Relaxed crystal structures

Bi4Ti3O12 (I4/mmm), relaxed in HSE06:
{"group": "I4/mmm", "cell": {"a": 3.797, "c": 32.761}, "sites": [["Bi", "4e", 0, 0, 0.2884], ["Bi", "4e", 0, 0, 0.4334], ["Ti", "2a", 0, 0, 0], ["Ti", "4e", 0, 0, 0.1275], ["O", "4c", 0, 0.5, 0], ["O", "4d", 0, 0.5, 0.25], ["O", "4e", 0, 0, 0.0595], ["O", "4e", 0, 0, 0.1814], ["O", "8g", 0, 0.5, 0.1151]]}

La4Hf3O12 (P-1), relaxed in HSE06:
{"group": "P-1", "cell": {"a": 6.511, "b": 6.838, "c": 6.589, "alpha": 99.57, "beta": 100.82, "gamma": 96.89}, "sites": [["Hf", "1a", 0, 0, 0], ["Hf", "2i", 0.1542, 0.3382, 0.5955], ["La", "2i", 0.6211, 0.1284, 0.299], ["La", "2i", 0.295, 0.6024, 0.1362], ["O", "2i", 0.3057, 0.9384, 0.06], ["O", "2i", 0.0805, 0.2767, 0.885], ["O", "2i", 1.0076, 0.1455, 0.3103], ["O", "2i", 0.3921, 0.5559, 0.8044], ["O", "2i", 0.8407, 0.4233, 0.5648], ["O", "2i", 0.5897, 0.8101, 0.4148]]}

Ba4Sr3O2(O2)5 (I4/mmm), relaxed in HSE06:
{"group": "I4/mmm", "cell": {"a": 3.733, "c": 44.749}, "sites": [["Sr", "2a", 0, 0, 0], ["Sr", "4e", 0, 0, 0.2774], ["Ba", "4e", 0, 0, 0.1536], ["Ba", "4e", 0, 0, 0.425], ["O", "4e", 0, 0, 0.0583], ["O", "4e", 0, 0, 0.091], ["O", "4e", 0, 0, 0.2218], ["O", "4e", 0, 0, 0.3314], ["O", "4e", 0, 0, 0.3638], ["O", "4e", 0, 0, 0.4837]]}

Ra3Ba4O2(O2)5 (I4/mmm), relaxed in HSE06:
{"group": "I4/mmm", "cell": {"a": 3.872, "c": 46.361}, "sites": [["Ra", "2a", 0, 0, 0], ["Ra", "4e", 0, 0, 0.2812], ["Ba", "4e", 0, 0, 0.1487], ["Ba", "4e", 0, 0, 0.4255], ["O", "4e", 0, 0, 0.0592], ["O", "4e", 0, 0, 0.0907], ["O", "4e", 0, 0, 0.2149], ["O", "4e", 0, 0, 0.3371], ["O", "4e", 0, 0, 0.3684], ["O", "4e", 0, 0, 0.4842]]}

Ba4Sr3O2(O2)5 (I4/mmm), relaxed in HSE06:
{"group": "I4/mmm", "cell": {"a": 3.726, "c": 45.322}, "sites": [["Sr", "2a", 0, 0, 0], ["Sr", "4e", 0, 0, 0.4287], ["Ba", "4e", 0, 0, 0.1458], ["Ba", "4e", 0, 0, 0.2811], ["O", "4e", 0, 0, 0.055], ["O", "4e", 0, 0, 0.0872], ["O", "4e", 0, 0, 0.2189], ["O", "4e", 0, 0, 0.3395], ["O", "4e", 0, 0, 0.3716], ["O", "4e", 0, 0, 0.4839]]}

Ba4Sr3O2(O2)5 (C2/m), relaxed in HSE06:
{"group": "C2/m", "cell": {"a": 5.599, "b": 5.19, "c": 22.28, "beta": 95.88}, "sites": [["Ba", "4i", 0.2752, 0, 0.5628], ["Ba", "4i", 0.4216, 0, 0.8518], ["Sr", "2a", 0, 0, 0], ["Sr", "4i", 0.1583, 0, 0.2993], ["O", "4i", 0.0671, 0, 0.1158], ["O", "4i", 0.0881, 0, 0.1817], ["O", "4i", 0.2248, 0, 0.4286], ["O", "4i", 0.2684, 0, 0.6768], ["O", "4i", 0.4196, 0, 0.972], ["O", "4i", 0.4308, 0, 0.7321]]}

Ba4Sr3O2(O2)5 (C2/c), relaxed in HSE06:
{"group": "C2/c", "cell": {"a": 43.708, "b": 3.851, "c": 7.634, "beta": 94.33}, "sites": [["Ba", "8f", 0.0745, 0, 0.0406], ["Ba", "8f", 0.2184, 0.0074, 0.1092], ["Sr", "4e", 0, 0.4006, 0.25], ["Sr", "8f", 0.1497, 0.4019, 0.3314], ["O", "8f", 0.0128, 0.0952, 0.5458], ["O", "8f", 0.0579, 0.497, 0.2832], ["O", "8f", 0.0914, 0.4944, 0.2984], ["O", "8f", 0.1362, 0.0993, 0.0328], ["O", "8f", 0.16, 0.1059, 0.6298], ["O", "8f", 0.2152, 0.4901, 0.361]]}

Ra4Sr3O2(O2)5 (C2/c), relaxed in HSE06:
{"group": "C2/c", "cell": {"a": 41.653, "b": 4.004, "c": 7.977, "beta": 95.16}, "sites": [["Ra", "8f", 0.078, -0.0087, 0.0458], ["Ra", "8f", 0.2159, -0.0015, 0.109], ["Sr", "4e", 0, 0.3868, 0.25], ["Sr", "8f", 0.1523, 0.4001, 0.3284], ["O", "8f", 0.0119, 0.1038, 0.5506], ["O", "8f", 0.0587, 0.4735, 0.2844], ["O", "8f", 0.0937, 0.4759, 0.3004], ["O", "8f", 0.1502, 0.1288, 0.0144], ["O", "8f", 0.1499, 0.1298, 0.6396], ["O", "8f", 0.2141, 0.4715, 0.3578]]}
